Relaxed structures from a DFT study of these cases:
- S in place of one Si atom in the top plane of the Co/Si-terminated CoSi(100) surface
- S in place of one Si atom 0.6 Å below the Co/Si-terminated CoSi(100) surface
- S in place of one Si atom 3.0 Å below the Co/Si-terminated CoSi(100) surface
- S in place of one Si atom 4.4 Å below the Co/Si-terminated CoSi(100) surface

They can include metastable forms, forms that only their symmetry keeps from distorting, and reference structures, such as a clean host or a free molecule. Many lattices were held, and may come from another functional. Learned potentials proposed many of the starting structures, and made any amorphous part.

A slab (40 Co, 1 S and 39 Si atoms), relaxed in rev-vdW-DF2 with the first 24 atoms held:
80
Lattice="8.833 0 0 0 8.833 0 0 0 23.3" pbc="T T F"
Co 3.776 1.568 5.5
Co 8.193 1.568 5.5
Co 3.776 5.985 5.5
Co 8.193 5.985 5.5
Si 2.903 3.722 5.555
Si 7.319 3.722 5.555
Si 2.903 8.139 5.555
Si 7.319 8.139 5.555
Si 1.514 1.514 6.374
Si 5.93 1.514 6.374
Co 0.64 3.776 6.428
Co 5.056 3.776 6.428
Si 1.514 5.93 6.374
Si 5.93 5.93 6.374
Co 0.64 8.193 6.428
Co 5.056 8.193 6.428
Co 2.848 2.848 7.708
Co 7.265 2.848 7.708
Co 2.848 7.265 7.708
Co 7.265 7.265 7.708
Si 3.722 0.695 7.763
Si 8.139 0.695 7.763
Si 3.722 5.111 7.763
Si 8.139 5.111 7.763
Co 1.575 0.631 8.635
Co 5.992 0.632 8.632
Si 0.688 2.891 8.562
Si 5.102 2.89 8.565
Co 5.992 5.048 8.631
Co 1.576 5.051 8.63
Si 0.688 7.312 8.566
Si 5.105 7.31 8.566
Co 3.774 1.549 9.927
Co 8.196 1.551 9.925
Co 3.777 5.971 9.92
Co 8.195 5.975 9.919
Si 2.904 3.706 9.968
Si 7.316 3.706 9.967
Si 2.905 8.128 9.974
Si 7.321 8.127 9.974
Si 1.515 1.503 10.796
Si 5.928 1.5 10.788
Co 0.642 3.764 10.813
Co 5.057 3.753 10.828
Si 1.516 5.926 10.779
Si 5.931 5.921 10.783
Co 5.057 8.178 10.834
Co 0.648 8.19 10.851
Co 2.835 2.835 12.124
Co 7.261 2.838 12.118
Co 2.842 7.259 12.126
Co 7.265 7.251 12.123
Si 3.712 0.669 12.212
Si 8.138 0.672 12.196
Si 3.728 5.088 12.177
Si 8.141 5.089 12.18
Co 6 0.647 13.017
Si 0.684 2.907 12.959
Si 5.113 2.885 13.001
Co 1.571 5.062 13.001
Co 5.995 5.057 13.008
Si 0.694 7.298 12.998
Si 5.117 7.31 12.993
Co 1.563 0.677 13.122
Co 3.737 1.579 14.311
Co 8.173 1.554 14.322
Co 3.751 5.964 14.295
Co 8.154 5.953 14.314
Si 7.314 3.726 14.515
Si 2.934 3.771 14.481
Si 2.919 8.086 14.502
Si 7.291 8.113 14.524
Co 0.702 3.707 15.087
Co 5.115 3.783 15.115
Co 0.661 8.158 15.096
Co 5.097 8.191 15.112
Si 5.889 1.574 15.181
Si 1.474 5.957 15.172
Si 5.901 5.993 15.168
S 1.324 1.467 15.321

A slab (40 Co, 1 S and 39 Si atoms), relaxed in rev-vdW-DF2 with the first 24 atoms held:
80
Lattice="8.833 0 0 0 8.833 0 0 0 23.3" pbc="T T F"
Co 3.776 1.568 5.5
Co 8.193 1.568 5.5
Co 3.776 5.985 5.5
Co 8.193 5.985 5.5
Si 2.903 3.722 5.555
Si 7.319 3.722 5.555
Si 2.903 8.139 5.555
Si 7.319 8.139 5.555
Si 1.514 1.514 6.374
Si 5.93 1.514 6.374
Co 0.64 3.776 6.428
Co 5.056 3.776 6.428
Si 1.514 5.93 6.374
Si 5.93 5.93 6.374
Co 0.64 8.193 6.428
Co 5.056 8.193 6.428
Co 2.848 2.848 7.708
Co 7.265 2.848 7.708
Co 2.848 7.265 7.708
Co 7.265 7.265 7.708
Si 3.722 0.695 7.763
Si 8.139 0.695 7.763
Si 3.722 5.111 7.763
Si 8.139 5.111 7.763
Co 1.575 0.631 8.632
Co 5.996 0.632 8.632
Si 0.688 2.894 8.567
Si 5.106 2.893 8.565
Co 1.574 5.046 8.633
Co 5.994 5.048 8.633
Si 0.686 7.307 8.565
Si 5.105 7.308 8.565
Co 3.78 1.554 9.916
Co 8.195 1.559 9.92
Co 3.777 5.968 9.921
Co 8.193 5.971 9.924
Si 2.902 3.709 9.973
Si 7.324 3.713 9.977
Si 2.9 8.122 9.969
Si 7.319 8.126 9.977
Si 1.514 1.5 10.785
Si 5.934 1.507 10.784
Co 5.058 3.764 10.828
Si 1.509 5.91 10.789
Si 5.928 5.924 10.785
Co 0.64 8.167 10.832
Co 5.056 8.177 10.824
Co 0.643 3.756 10.851
Co 2.831 2.838 12.121
Co 7.266 2.843 12.131
Co 2.829 7.242 12.115
Co 7.266 7.246 12.123
Si 3.716 0.67 12.175
Si 8.154 0.682 12.191
Si 3.713 5.083 12.204
Si 8.146 5.085 12.207
Co 1.563 0.641 12.982
Co 6.019 0.637 12.992
Si 0.73 2.849 13.044
Si 5.125 2.904 12.982
Co 1.559 5.051 13.03
Co 5.976 5.086 13.012
Si 0.696 7.326 13.017
Si 5.092 7.32 12.989
Co 3.786 1.603 14.226
Co 3.697 6.001 14.317
Co 8.179 5.985 14.337
Co 8.084 1.579 14.352
Si 2.867 3.717 14.538
Si 7.288 3.779 14.496
Si 7.278 8.108 14.494
Si 2.873 8.206 14.508
Co 5.087 3.805 15.098
Co 5.08 8.211 15.093
Co 0.64 8.334 15.148
Si 5.854 1.593 15.161
Co 0.662 3.623 15.179
Si 1.477 5.988 15.187
Si 5.87 6.01 15.175
S 0.64 1.548 15.976

A slab (40 Co, 1 S and 39 Si atoms), relaxed in rev-vdW-DF2 with the first 24 atoms held:
80
Lattice="8.833 0 0 0 8.833 0 0 0 23.3" pbc="T T F"
Co 3.776 1.568 5.5
Co 8.193 1.568 5.5
Co 3.776 5.985 5.5
Co 8.193 5.985 5.5
Si 2.903 3.722 5.555
Si 7.319 3.722 5.555
Si 2.903 8.139 5.555
Si 7.319 8.139 5.555
Si 1.514 1.514 6.374
Si 5.93 1.514 6.374
Co 0.64 3.776 6.428
Co 5.056 3.776 6.428
Si 1.514 5.93 6.374
Si 5.93 5.93 6.374
Co 0.64 8.193 6.428
Co 5.056 8.193 6.428
Co 2.848 2.848 7.708
Co 7.265 2.848 7.708
Co 2.848 7.265 7.708
Co 7.265 7.265 7.708
Si 3.722 0.695 7.763
Si 8.139 0.695 7.763
Si 3.722 5.111 7.763
Si 8.139 5.111 7.763
Co 1.575 0.63 8.629
Co 5.995 0.628 8.634
Si 0.687 2.895 8.566
Si 5.107 2.894 8.562
Co 5.994 5.048 8.634
Co 1.574 5.052 8.631
Si 0.686 7.31 8.567
Si 5.105 7.308 8.568
Co 3.79 1.549 9.908
Co 8.192 1.556 9.92
Co 3.785 5.968 9.926
Co 8.194 5.97 9.923
Si 2.908 3.714 9.959
Si 7.32 3.709 9.982
Si 2.905 8.125 9.97
Si 7.318 8.123 9.978
Si 1.506 1.502 10.779
Si 5.933 1.507 10.79
Co 0.637 3.762 10.839
Co 5.062 3.763 10.822
Si 1.514 5.918 10.79
Si 5.928 5.919 10.798
Co 0.639 8.183 10.834
Co 5.056 8.18 10.836
Co 2.835 2.821 12.057
Co 7.249 2.837 12.137
Co 2.838 7.26 12.111
Co 7.262 7.255 12.129
Si 3.718 0.676 12.199
Si 8.142 0.686 12.197
Si 3.707 5.047 12.235
Si 8.139 5.081 12.206
Co 1.577 0.646 13.02
Co 5.985 0.654 13.026
Si 0.761 2.919 13.041
Si 5.067 2.901 12.985
Co 5.989 5.039 13.028
Co 1.571 5.078 12.993
Si 0.691 7.307 12.994
Si 5.121 7.314 12.993
Co 3.753 1.576 14.336
Co 8.148 1.593 14.312
Co 3.753 6.049 14.271
Co 8.155 5.966 14.33
Si 7.319 8.14 14.53
Si 7.301 3.745 14.6
Si 2.902 8.159 14.553
Co 0.771 3.807 15.132
Co 4.954 3.771 15.064
Si 1.533 6.008 15.108
Co 0.676 8.175 15.126
Co 5.118 8.198 15.118
Si 1.431 1.495 15.176
Si 5.925 1.575 15.172
Si 5.883 5.972 15.165
S 2.867 3.125 15.83

A slab (40 Co, 1 S and 39 Si atoms), relaxed in rev-vdW-DF2 with the first 24 atoms held:
80
Lattice="8.833 0 0 0 8.833 0 0 0 23.3" pbc="T T F"
Co 3.776 1.568 5.5
Co 8.193 1.568 5.5
Co 3.776 5.985 5.5
Co 8.193 5.985 5.5
Si 2.903 3.722 5.555
Si 7.319 3.722 5.555
Si 2.903 8.139 5.555
Si 7.319 8.139 5.555
Si 1.514 1.514 6.374
Si 5.93 1.514 6.374
Co 0.64 3.776 6.428
Co 5.056 3.776 6.428
Si 1.514 5.93 6.374
Si 5.93 5.93 6.374
Co 0.64 8.193 6.428
Co 5.056 8.193 6.428
Co 2.848 2.848 7.708
Co 7.265 2.848 7.708
Co 2.848 7.265 7.708
Co 7.265 7.265 7.708
Si 3.722 0.695 7.763
Si 8.139 0.695 7.763
Si 3.722 5.111 7.763
Si 8.139 5.111 7.763
Co 1.577 0.63 8.629
Co 5.994 0.629 8.635
Si 0.688 2.896 8.566
Si 5.108 2.896 8.565
Co 5.993 5.049 8.635
Co 1.576 5.052 8.631
Si 0.687 7.308 8.565
Si 5.105 7.307 8.567
Co 3.792 1.551 9.907
Co 8.191 1.559 9.916
Co 3.784 5.968 9.929
Co 8.192 5.97 9.923
Si 2.909 3.714 9.963
Si 7.316 3.709 9.985
Si 2.907 8.122 9.971
Si 7.318 8.126 9.975
Si 1.509 1.504 10.772
Si 5.932 1.508 10.795
Co 0.637 3.758 10.834
Co 5.06 3.766 10.835
Si 1.512 5.918 10.791
Si 5.929 5.914 10.804
Co 0.639 8.181 10.821
Co 5.06 8.173 10.836
Co 2.835 2.825 12.067
Co 7.241 2.84 12.14
Co 2.85 7.254 12.118
Co 7.262 7.264 12.124
Si 3.728 0.676 12.18
Si 8.153 0.699 12.191
Si 3.697 5.049 12.242
Si 8.136 5.082 12.201
Co 1.58 0.64 12.992
Co 6.011 0.652 13.021
Si 0.761 2.918 13.036
Si 5.044 2.917 13.018
Co 1.54 5.091 12.994
Co 5.998 5.051 13.037
Si 0.684 7.32 12.975
Si 5.116 7.31 13.003
Co 3.729 1.495 14.288
Co 8.159 1.593 14.316
Co 3.717 6 14.313
Co 8.16 5.982 14.319
Si 2.91 8.155 14.53
Si 7.334 8.165 14.521
Si 7.323 3.749 14.612
Si 1.529 1.575 15.13
Si 5.872 1.641 15.147
Co 0.798 3.752 15.129
Co 5.013 3.817 15.106
Si 1.487 6.06 15.129
Co 0.688 8.221 15.099
Co 5.124 8.23 15.106
Si 5.934 6.042 15.158
S 2.904 4.403 15.846

A slab (40 Co, 1 S and 39 Si atoms), relaxed in rev-vdW-DF2 with the first 24 atoms held:
80
Lattice="8.833 0 0 0 8.833 0 0 0 23.3" pbc="T T F"
Co 3.776 1.568 5.5
Co 8.193 1.568 5.5
Co 3.776 5.985 5.5
Co 8.193 5.985 5.5
Si 2.903 3.722 5.555
Si 7.319 3.722 5.555
Si 2.903 8.139 5.555
Si 7.319 8.139 5.555
Si 1.514 1.514 6.374
Si 5.93 1.514 6.374
Co 0.64 3.776 6.428
Co 5.056 3.776 6.428
Si 1.514 5.93 6.374
Si 5.93 5.93 6.374
Co 0.64 8.193 6.428
Co 5.056 8.193 6.428
Co 2.848 2.848 7.708
Co 7.265 2.848 7.708
Co 2.848 7.265 7.708
Co 7.265 7.265 7.708
Si 3.722 0.695 7.763
Si 8.139 0.695 7.763
Si 3.722 5.111 7.763
Si 8.139 5.111 7.763
Co 1.574 0.635 8.626
Co 5.99 0.631 8.628
Si 0.686 2.898 8.557
Si 5.099 2.888 8.568
Co 1.58 5.048 8.639
Co 5.991 5.049 8.638
Si 0.684 7.309 8.561
Si 5.106 7.312 8.572
Co 3.776 1.539 9.942
Co 8.187 1.557 9.91
Co 3.784 5.964 9.926
Co 8.201 5.976 9.925
Si 2.891 8.096 9.933
Si 2.91 3.703 9.976
Si 7.328 3.721 9.973
Si 7.314 8.125 9.976
Si 1.473 1.526 10.757
Si 5.973 1.524 10.763
Co 0.653 3.764 10.83
Co 5.064 3.754 10.838
Si 1.525 5.929 10.795
Si 5.936 5.933 10.788
Co 0.653 8.184 10.834
Co 5.034 8.203 10.858
Co 2.866 2.796 12.126
Co 7.287 2.843 12.124
Co 2.863 7.271 12.13
Co 7.278 7.263 12.124
S 3.695 0.683 12.241
Si 8.143 0.669 12.192
Si 3.74 5.098 12.197
Si 8.165 5.098 12.197
Co 1.623 0.651 13.004
Co 5.979 0.656 13.004
Si 0.711 2.902 13.006
Si 5.167 2.947 13.02
Co 1.6 5.066 13.017
Co 6.018 5.076 13.015
Si 0.718 7.316 13.015
Si 5.148 7.268 13.019
Co 3.758 1.567 14.258
Co 8.167 1.561 14.298
Co 3.742 5.976 14.329
Co 8.162 5.982 14.319
Si 7.335 3.736 14.546
Si 7.318 8.154 14.535
Si 2.913 3.735 14.56
Si 2.882 8.116 14.698
Co 0.707 3.774 15.12
Co 5.119 3.783 15.128
Co 0.68 8.207 15.121
Co 5.102 8.21 15.089
Si 1.484 1.572 15.193
Si 5.91 1.586 15.176
Si 1.474 5.991 15.193
Si 5.911 6 15.188

A slab (40 Co, 1 S and 39 Si atoms), relaxed in rev-vdW-DF2 with the first 24 atoms held:
80
Lattice="8.833 0 0 0 8.833 0 0 0 23.3" pbc="T T F"
Co 3.776 1.568 5.5
Co 8.193 1.568 5.5
Co 3.776 5.985 5.5
Co 8.193 5.985 5.5
Si 2.903 3.722 5.555
Si 7.319 3.722 5.555
Si 2.903 8.139 5.555
Si 7.319 8.139 5.555
Si 1.514 1.514 6.374
Si 5.93 1.514 6.374
Co 0.64 3.776 6.428
Co 5.056 3.776 6.428
Si 1.514 5.93 6.374
Si 5.93 5.93 6.374
Co 0.64 8.193 6.428
Co 5.056 8.193 6.428
Co 2.848 2.848 7.708
Co 7.265 2.848 7.708
Co 2.848 7.265 7.708
Co 7.265 7.265 7.708
Si 3.722 0.695 7.763
Si 8.139 0.695 7.763
Si 3.722 5.111 7.763
Si 8.139 5.111 7.763
Si 5.086 2.921 8.522
Co 1.582 0.637 8.647
Si 0.684 2.88 8.57
Co 1.582 5.037 8.634
Co 5.989 5.057 8.633
Si 0.697 7.302 8.561
Si 5.102 7.303 8.56
Co 5.987 0.644 8.676
Co 3.822 1.535 9.948
Co 8.167 1.534 9.939
Co 8.212 5.948 9.925
Co 3.786 5.962 9.932
Si 7.355 8.066 9.95
Si 2.907 3.694 9.976
Si 7.349 3.739 9.952
Si 2.899 8.109 9.975
Si 1.499 1.495 10.799
S 5.894 1.462 10.779
Co 0.65 3.741 10.833
Co 5.069 3.723 10.818
Si 1.523 5.903 10.792
Si 5.931 5.9 10.793
Co 0.654 8.162 10.83
Co 5.069 8.194 10.823
Co 2.841 2.819 12.126
Co 7.222 2.8 12.084
Co 2.838 7.243 12.131
Co 7.254 7.249 12.117
Si 3.667 0.636 12.245
Si 8.173 0.639 12.23
Si 3.725 5.071 12.192
Si 8.134 5.062 12.197
Co 1.55 0.638 13.04
Co 5.959 0.662 12.967
Si 0.679 2.885 13.008
Si 5.078 2.918 13.048
Co 1.572 5.046 13.017
Co 5.983 5.058 13.012
Si 0.694 7.288 13.009
Si 5.105 7.303 12.998
Co 3.713 1.562 14.336
Co 8.135 1.558 14.321
Co 3.722 5.976 14.312
Co 8.136 5.97 14.305
Si 7.303 3.727 14.537
Si 7.302 8.146 14.519
Si 2.885 3.735 14.563
Si 2.882 8.141 14.566
Co 0.667 3.779 15.116
Co 5.094 3.796 15.137
Co 0.666 8.186 15.12
Co 5.096 8.208 15.091
Si 1.456 1.579 15.197
Si 5.887 1.581 15.164
Si 1.462 5.989 15.182
Si 5.885 6.009 15.173
